Relaxed structures from a DFT study of interstitial F in amorphous In-Zn oxide (In:Zn = 1:1)

They can include metastable forms and reference structures, such as a clean host or a free molecule. Learned potentials proposed many of the starting structures, and made any amorphous part.

A periodic cell (FIn36O90Zn36, charge -1), relaxed in r2SCAN:
163
Lattice="12.8149 0 0 0 12.8149 0 0 0 12.8149" pbc="T T T"
O 1.805 2.115 0.025
O 11.144 11.84 0.354
O 1.145 11.641 0.487
O 3.14 9.33 0.628
In 5.196 12.635 0.604
In 9.646 10.395 0.67
O 6.46 1.52 0.781
Zn 4.969 8.982 0.911
O 8.828 3.664 1.119
Zn 7.587 5.131 1.262
In 4.62 5.511 1.283
O 5.635 10.765 1.34
Zn 11.788 1.933 1.369
O 0.576 6.335 1.371
O 3.829 3.486 1.474
O 11.549 3.842 1.494
O 8.301 6.906 1.472
In 10.454 7.118 1.542
Zn 12.574 12.303 1.625
In 8.333 0.822 1.676
O 5.565 7.421 1.827
Zn 2.125 10.467 1.787
O 10.664 9.078 1.961
In 2.289 2.011 2.125
O 8.637 11.642 2.07
O 4.112 0.868 2.342
O 0.383 1.163 2.418
O 10.166 1.416 2.5
In 5.522 2.518 2.472
O 6.183 4.57 2.493
Zn 1.595 7.279 2.717
Zn 6.947 10.939 2.721
In 12.672 4.925 2.88
O 3.348 6.227 2.94
Zn 7.286 7.781 2.875
In 9.833 3.533 2.955
O 1.116 9.097 3.015
O 10.688 5.866 3.126
O 12.012 11.481 3.225
O 1.498 3.554 3.323
Zn 12.009 9.531 3.338
O 7.214 1.547 3.385
O 2.515 11.511 3.457
Zn 4.641 7.49 3.621
Zn 10.507 12.7 3.746
O 7.517 9.432 3.803
Zn 4.054 12.612 4.048
O 11.524 3.474 4.167
O 0.872 6.111 4.308
O 5.926 11.781 4.305
Zn 0.182 2.225 4.444
O 8.505 4.421 4.404
In 2.798 4.775 4.377
Zn 2.369 9.728 4.423
O 4.627 3.613 4.537
In 6.387 4.845 4.52
O 6.375 6.943 4.465
O 4.116 9.034 4.507
In 0.694 12.179 4.559
Zn 9.733 6.088 4.735
O 1.735 1.145 4.856
O 11.798 0.593 5.106
O 11.164 9.641 5.104
O 9.154 12.198 5.115
In 7.277 0.431 5.195
In 9.141 9.85 5.178
In 5.728 9.955 5.413
O 9.167 7.639 5.701
O 4.331 0.798 5.804
O 1.175 10.493 5.77
Zn 11.251 3.557 6.081
O 7.057 2.303 6.225
Zn 5.033 2.595 6.157
O 2.809 5.636 6.282
O 0.293 3.776 6.392
In 0.597 5.885 6.389
In 8.467 3.851 6.538
O 10.213 5.178 6.45
In 7.178 7.343 6.462
O 7.517 9.726 6.518
Zn 2.467 1.044 6.587
O 6.683 5.174 6.572
Zn 12.421 9.518 6.55
In 10.616 0.241 6.795
O 10.064 2.314 7.033
O 4.553 10.653 7.036
O 12.327 7.559 7.105
Zn 3.663 7.201 7.237
O 5.389 8.054 7.228
Zn 2.559 10.501 7.234
Zn 4.906 12.493 7.297
O 6.914 12.684 7.266
In 10.298 7.001 7.578
O 2.444 8.627 7.724
Zn 0.267 2.45 7.849
O 9.838 11.37 7.754
O 12.376 0.652 7.906
O 2.258 2.671 7.877
Zn 7.909 11.161 7.88
O 2.407 12.363 7.859
O 5.089 3.027 8.07
Zn 2.607 4.611 8.106
Zn 5.587 4.947 8.195
O 8.19 6.817 8.211
O 12.715 10.109 8.428
In 6.876 1.783 8.478
O 1.023 5.735 8.499
Zn 5.265 9.519 8.49
O 8.215 3.661 8.603
O 3.933 5.902 8.757
In 0.956 7.991 8.96
O 10.09 8.63 8.977
O 4.973 0.517 9.063
In 0.707 12.187 9.106
In 9.979 2.609 9.258
Zn 8.15 8.375 9.345
O 7.146 9.974 9.335
In 10.839 10.519 9.348
O 8.75 0.909 9.352
In 3.48 1.899 9.352
O 12.021 3.129 9.427
O 10.521 5.841 9.419
Zn 12.364 5.207 9.659
In 8.353 5.395 9.854
O 6.191 5.446 10.012
O 4.567 10.14 10.228
O 1.633 1.033 10.314
Zn 4.721 12.1 10.43
O 12.675 7.267 10.545
O 11.695 12.12 10.459
O 6.625 2.221 10.649
O 1.382 10.836 10.647
O 3.679 3.412 10.71
In 4.381 6.617 10.729
O 2.527 7.748 10.754
Zn 7.722 0.397 10.891
Zn 5.539 3.838 10.92
In 10.62 7.582 10.86
O 8.475 7.214 10.958
In 0.482 2.579 11.139
O 9.341 3.803 11.077
In 6.495 9.992 11.364
O 0.199 4.641 11.536
O 10.742 9.637 11.495
In 2.885 9.721 11.455
O 6.407 12.057 11.569
Zn 10.668 0.375 11.771
O 5.641 8.045 11.868
In 12.554 10.649 11.964
Zn 1.985 0.198 12.139
O 3.714 12.263 12.057
O 11.586 2.054 12.218
In 1.137 6.648 12.181
In 7.775 2.864 12.281
O 8.891 0.939 12.39
In 10.948 4.256 12.376
O 3.313 5.692 12.417
Zn 3.056 3.627 12.48
O 10.754 6.319 12.539
O 6.313 4.558 12.648
Zn 7.493 7.561 12.582
F 0.567 8.809 12.688
O 7.979 9.48 12.71

A periodic cell (FIn36O90Zn36, charge -1), relaxed in HSE06:
163
Lattice="12.8149 0 0 0 12.8149 0 0 0 12.8149" pbc="T T T"
O 1.788 2.152 0.023
O 11.144 11.824 0.355
O 1.132 11.662 0.475
O 3.167 9.415 0.567
In 5.221 12.639 0.603
In 9.637 10.407 0.678
O 6.474 1.505 0.789
Zn 4.97 8.999 0.896
O 8.775 3.603 1.184
Zn 7.566 5.098 1.277
In 4.593 5.516 1.324
O 0.648 6.282 1.347
O 5.645 10.784 1.345
Zn 11.765 1.964 1.371
O 3.837 3.488 1.479
O 11.514 3.874 1.483
O 8.267 6.886 1.459
In 10.392 7.116 1.542
Zn 12.575 12.311 1.632
In 8.338 0.846 1.687
O 5.526 7.432 1.832
Zn 2.119 10.48 1.761
O 10.653 9.068 1.933
O 8.626 11.664 2.05
In 2.29 2.031 2.106
O 4.101 0.895 2.353
O 0.379 1.191 2.393
In 5.529 2.513 2.449
O 10.165 1.417 2.521
O 6.151 4.569 2.507
Zn 1.583 7.261 2.721
Zn 6.95 10.951 2.737
In 12.672 4.922 2.863
Zn 7.251 7.775 2.865
In 9.832 3.531 2.966
O 3.348 6.222 2.979
O 1.118 9.087 2.992
O 10.695 5.892 3.123
O 12.026 11.484 3.231
O 1.504 3.554 3.322
Zn 11.999 9.533 3.318
O 7.188 1.529 3.391
O 2.506 11.511 3.452
Zn 4.641 7.489 3.65
O 7.539 9.424 3.778
Zn 10.504 12.692 3.767
Zn 4.043 12.631 4.046
O 11.53 3.475 4.15
O 0.851 6.093 4.301
O 5.923 11.781 4.327
Zn 0.167 2.186 4.393
O 8.503 4.408 4.407
In 2.791 4.766 4.388
Zn 2.37 9.73 4.392
In 6.388 4.836 4.527
O 6.379 6.926 4.468
O 4.124 9.043 4.521
O 4.624 3.643 4.575
In 0.692 12.156 4.579
Zn 9.732 6.076 4.739
O 1.706 1.117 4.873
O 11.793 0.567 5.124
O 11.14 9.628 5.088
O 9.141 12.189 5.126
In 7.281 0.426 5.202
In 9.125 9.825 5.159
In 5.713 9.972 5.431
O 9.152 7.628 5.708
O 4.313 0.804 5.816
O 1.174 10.468 5.76
Zn 11.245 3.555 6.066
O 7.074 2.293 6.234
Zn 5.047 2.586 6.165
O 2.784 5.645 6.278
O 0.272 3.785 6.419
In 0.588 5.87 6.377
In 8.465 3.846 6.546
O 10.199 5.17 6.452
In 7.171 7.332 6.463
Zn 12.408 9.505 6.533
O 7.51 9.73 6.495
Zn 2.456 1.042 6.599
O 6.697 5.169 6.569
In 10.622 0.248 6.815
O 10.064 2.313 7.035
O 4.544 10.655 7.048
O 12.314 7.537 7.088
O 5.394 8.05 7.226
Zn 2.542 10.49 7.246
Zn 3.66 7.201 7.266
Zn 4.9 12.498 7.303
O 6.908 12.686 7.27
In 10.285 6.991 7.576
O 2.441 8.621 7.77
O 9.846 11.396 7.788
O 12.375 0.651 7.917
Zn 0.266 2.453 7.868
O 2.265 2.67 7.894
Zn 7.919 11.159 7.862
O 2.376 12.348 7.862
O 5.114 3.019 8.08
Zn 2.604 4.62 8.1
Zn 5.604 4.935 8.207
O 8.188 6.816 8.209
O 12.714 10.094 8.421
In 6.88 1.776 8.483
O 1.012 5.739 8.485
Zn 5.274 9.526 8.488
O 8.228 3.675 8.609
O 3.947 5.891 8.765
In 0.913 7.965 8.921
O 10.107 8.625 8.964
O 4.953 0.523 9.066
In 0.703 12.197 9.117
In 9.969 2.62 9.255
Zn 8.175 8.374 9.342
O 7.145 9.959 9.325
In 10.858 10.51 9.346
O 8.75 0.933 9.355
In 3.481 1.904 9.367
O 12.001 3.125 9.441
O 10.523 5.852 9.415
Zn 12.359 5.197 9.639
In 8.361 5.403 9.854
O 6.203 5.444 10.026
O 4.561 10.144 10.242
O 1.616 1.056 10.31
Zn 4.73 12.101 10.444
O 12.684 7.269 10.537
O 11.705 12.111 10.461
O 6.66 2.215 10.65
O 3.701 3.409 10.709
In 4.399 6.587 10.739
O 1.394 10.852 10.655
O 2.537 7.689 10.768
Zn 7.726 0.41 10.907
Zn 5.564 3.817 10.926
In 10.636 7.587 10.854
O 8.502 7.209 10.952
In 0.471 2.579 11.144
O 9.358 3.826 11.095
In 6.505 9.988 11.346
In 2.861 9.658 11.393
O 0.198 4.641 11.518
O 10.771 9.637 11.462
O 6.425 12.034 11.56
Zn 10.681 0.374 11.785
O 5.654 8.052 11.851
In 12.559 10.656 11.959
O 3.76 12.472 12.044
Zn 1.98 0.216 12.138
O 11.587 2.066 12.219
In 1.137 6.637 12.165
In 7.805 2.867 12.281
O 8.901 0.947 12.4
In 10.981 4.286 12.353
O 3.366 5.682 12.427
Zn 3.079 3.624 12.476
O 10.773 6.341 12.549
O 6.351 4.514 12.643
Zn 7.501 7.57 12.56
F 0.588 8.812 12.665
O 8.002 9.489 12.677
